Relaxed surfaces of Sc6Zr2O (P-3m1)

Miller indices refer to the conventional cell with roughly a = 6.5 Å, c = 5.2 Å. A slab's termination, or an adsorbate's site, needn't be the most stable one. Unless it was free, the lattice is the bulk crystal's, which may come from another functional.

A (0001) slab (8 O, 48 Sc and 16 Zr atoms), relaxed in r2SCAN:
72
Lattice="6.5582 0 0 0 22.7084 0 0 0 25.3655" pbc="T T F"
O 3.279 5.65 7.803
O 3.279 17.004 7.803
Sc 3.279 3.837 8.629
Sc 1.709 6.571 8.606
Sc 4.849 6.571 8.606
Sc 3.279 15.191 8.629
Sc 1.709 17.925 8.606
Sc 4.849 17.925 8.606
Sc 0 9.461 8.72
Sc 0 20.815 8.72
Sc 1.623 0.918 8.816
Sc 4.935 0.918 8.816
Sc 1.623 12.272 8.816
Sc 4.935 12.272 8.816
Zr 3.279 9.421 9.002
Zr 3.279 20.775 9.002
Zr 0 3.763 9.108
Zr 0 15.118 9.108
Zr 3.279 1.957 11.243
Zr 0 7.516 11.157
Zr 3.279 13.312 11.243
Zr 0 18.87 11.157
Sc 0 1.799 11.422
Sc 3.279 7.583 11.433
Sc 1.632 10.405 11.391
Sc 4.926 10.405 11.391
Sc 0 13.154 11.422
Sc 3.279 18.937 11.433
Sc 1.632 21.76 11.391
Sc 4.926 21.76 11.391
Sc 1.688 4.764 11.481
Sc 4.87 4.764 11.481
Sc 1.688 16.118 11.481
Sc 4.87 16.118 11.481
O 3.279 5.744 12.68
O 0 11.287 12.686
O 3.279 17.098 12.68
O 0 22.642 12.686
Sc 1.591 0.913 13.885
Sc 4.967 0.913 13.885
Sc 3.279 3.878 13.943
Sc 0 9.449 13.933
Sc 1.591 12.267 13.885
Sc 4.967 12.267 13.885
Sc 3.279 15.232 13.943
Sc 0 20.803 13.933
Sc 1.647 6.626 13.974
Sc 4.911 6.626 13.974
Sc 1.647 17.98 13.974
Sc 4.911 17.98 13.974
Zr 0 3.72 14.122
Zr 0 15.074 14.122
Zr 3.279 9.515 14.209
Zr 3.279 20.869 14.209
Zr 3.279 1.914 16.257
Zr 3.279 13.268 16.257
Zr 0 7.61 16.364
Zr 0 18.964 16.364
Sc 1.656 4.76 16.55
Sc 4.902 4.76 16.55
Sc 1.656 16.114 16.55
Sc 4.902 16.114 16.55
Sc 3.279 7.57 16.645
Sc 3.279 18.924 16.645
Sc 0 1.84 16.736
Sc 0 13.194 16.736
Sc 1.57 10.461 16.759
Sc 4.988 10.461 16.759
Sc 1.57 21.815 16.759
Sc 4.988 21.815 16.759
O 0 0.027 17.562
O 0 11.381 17.562

A (10-10) slab (8 O, 48 Sc and 16 Zr atoms), relaxed in r2SCAN:
72
Lattice="8.3606 0 0 3.8454 16.2704 0 0 0 26.2761" pbc="T T F"
O 7.817 5.895 7.8
O 9.739 14.03 7.8
Sc 7.272 4.085 8.395
Sc 9.704 6.069 8.377
Sc 9.195 12.22 8.395
Sc 11.627 14.204 8.377
Sc 1.95 0.108 8.452
Sc 4.609 2.169 8.482
Sc 3.873 8.243 8.452
Sc 6.532 10.304 8.482
Sc 6.882 7.098 9.148
Sc 8.804 15.233 9.148
Zr 7.49 1.046 9.489
Zr 4.25 5.214 9.48
Zr 9.413 9.181 9.489
Zr 6.173 13.349 9.48
Sc 1.734 3.062 9.557
Sc 3.656 11.197 9.557
Zr 3.41 0.943 11.067
Zr 5.333 9.078 11.067
Sc 5.913 3.12 11.23
Zr 8.558 5.046 11.214
Sc 7.836 11.255 11.23
Zr 10.481 13.181 11.214
Sc 2.678 7.157 11.278
Sc 4.601 15.293 11.278
Sc 6.302 0.01 12.186
Sc 3.133 4.046 12.235
Sc 5.593 6.062 12.192
Sc 8.224 8.145 12.186
Sc 5.056 12.181 12.235
Sc 7.516 14.197 12.192
Sc 0.479 1.959 12.264
Sc 2.402 10.095 12.264
O 5.175 4.086 13.133
O 10.245 8.11 13.143
O 7.097 12.221 13.133
O 12.168 16.245 13.143
Sc 2.003 0.015 14.041
Sc 4.657 2.101 14.012
Sc 3.926 8.15 14.041
Sc 6.58 10.236 14.012
Sc 7.195 4.05 14.091
Sc 1.465 6.134 14.084
Sc 9.118 12.186 14.091
Sc 3.388 14.269 14.084
Sc 7.584 0.941 15.046
Sc 4.381 5.038 14.998
Sc 9.507 9.076 15.046
Sc 6.303 13.173 14.998
Zr 6.861 7.15 15.062
Zr 8.784 15.285 15.062
Zr 1.726 3.118 15.209
Zr 3.649 11.253 15.209
Sc 3.403 0.999 16.72
Sc 5.325 9.134 16.72
Zr 6.007 3.015 16.787
Zr 2.809 6.982 16.796
Zr 7.929 11.15 16.787
Zr 4.731 15.117 16.796
Sc 8.538 5.098 17.128
Sc 10.461 13.233 17.128
Sc 0.527 1.892 17.794
Sc 3.186 3.953 17.824
Sc 2.45 10.027 17.794
Sc 5.109 12.088 17.824
Sc 5.716 6.126 17.899
Sc 8.148 8.111 17.881
Sc 7.638 14.262 17.899
Sc 10.07 16.246 17.881
O 7.603 6.301 18.476
O 9.526 14.436 18.476

A (01-11) slab (8 O, 48 Sc and 16 Zr atoms), relaxed in r2SCAN with the first 28 atoms held:
72
Lattice="6.5582 0 0 0 15.3786 0 0 0 29.0577" pbc="T T F"
O 0 6.94 11.665
O 3.279 14.629 11.665
Sc 1.692 0.805 11.884
Sc 4.867 0.805 11.884
Sc 1.587 8.495 11.884
Sc 4.971 8.495 11.884
Zr 0 3.237 13.145
Zr 3.279 10.926 13.145
Sc 3.279 3.324 13.219
Sc 0 11.014 13.219
Sc 0 6.479 13.824
Sc 3.279 14.168 13.824
Zr 3.279 6.566 13.898
Zr 0 14.256 13.898
Sc 1.692 1.309 15.16
Sc 4.867 1.309 15.16
Sc 1.587 8.998 15.16
Sc 4.971 8.998 15.16
O 3.279 2.864 15.378
O 0 10.553 15.378
Sc 1.662 4.365 15.765
Sc 4.896 4.365 15.765
Sc 1.617 12.054 15.765
Sc 4.941 12.054 15.765
Zr 0 6.803 17.002
Zr 3.279 14.492 17.002
Sc 3.279 6.824 17.133
Sc 0 14.513 17.133
Sc 1.525 1.962 7.616
Sc 5.033 1.962 7.616
O 0 3.546 7.646
Sc 1.754 9.651 7.616
Sc 4.804 9.651 7.616
O 3.279 11.236 7.646
Sc 1.576 5.016 8.129
Sc 4.982 5.016 8.129
Sc 1.703 12.705 8.129
Sc 4.855 12.705 8.129
Zr 3.279 7.528 9.395
Zr 0 15.217 9.395
Sc 0 7.501 9.489
Sc 3.279 15.19 9.489
Zr 3.279 2.98 9.929
Zr 0 10.669 9.929
Sc 0 2.964 9.955
Sc 3.279 10.654 9.955
Sc 1.611 5.44 11.271
Sc 4.947 5.44 11.271
Sc 1.668 13.129 11.271
Sc 4.89 13.129 11.271
Sc 3.279 2.3 17.584
Sc 0 9.989 17.584
Zr 0 2.317 17.762
Zr 3.279 10.006 17.762
Sc 1.66 4.752 18.958
Sc 4.898 4.752 18.958
Sc 1.619 12.441 18.958
Sc 4.939 12.441 18.958
O 3.279 6.314 19.305
O 0 14.003 19.305
Sc 1.623 0.141 19.513
Sc 4.935 0.141 19.513
Sc 1.656 7.83 19.513
Sc 4.902 7.83 19.513
Zr 3.279 2.544 20.751
Zr 0 10.233 20.751
Sc 0 2.693 20.861
Sc 3.279 10.382 20.861
Sc 3.279 5.789 21.31
Sc 0 13.478 21.31
Zr 0 5.936 21.373
Zr 3.279 13.626 21.373

A (10-11) slab (4 O, 24 Sc and 8 Zr atoms, net moment 1.5 μB), relaxed in r2SCAN with the first 13 atoms held:
36
Lattice="6.5582 0 0 -3.2791 7.6908 0 0 0 29.1244" pbc="T T F"
Sc -1.662 4.379 12.06
Sc 1.662 4.379 12.06
Sc 3.279 1.936 13.325
Zr 0 1.871 13.419
O 3.279 4.128 13.59
Zr 0 6.492 13.934
Sc 3.279 6.362 13.966
Sc -1.692 4.05 15.158
Sc 1.692 4.05 15.158
Sc 1.692 0.833 15.954
Sc 4.867 0.833 15.954
Sc 0 6.212 17.146
Zr 3.279 6.083 17.179
Sc 1.611 3.509 7.74
Sc 4.948 3.509 7.74
Sc 1.614 0.151 8.322
Sc 4.944 0.151 8.322
Zr 0 5.391 9.589
Sc 3.279 5.474 9.622
O 0 0.015 9.752
Zr 3.279 2.323 9.965
Sc 0 2.242 10.076
Sc -1.654 7.549 11.366
Sc 1.654 7.549 11.366
O 3.279 0.744 17.501
Zr 0 3.021 17.718
Sc 3.279 2.934 17.774
Sc 1.664 0.519 19.061
Sc 4.894 0.519 19.061
Sc -1.647 5.058 19.736
Sc 1.647 5.058 19.736
Zr 3.279 2.477 20.918
Sc 0 2.786 21.046
O 0 4.892 21.058
Zr 3.279 7.243 21.373
Sc 0 6.873 21.602
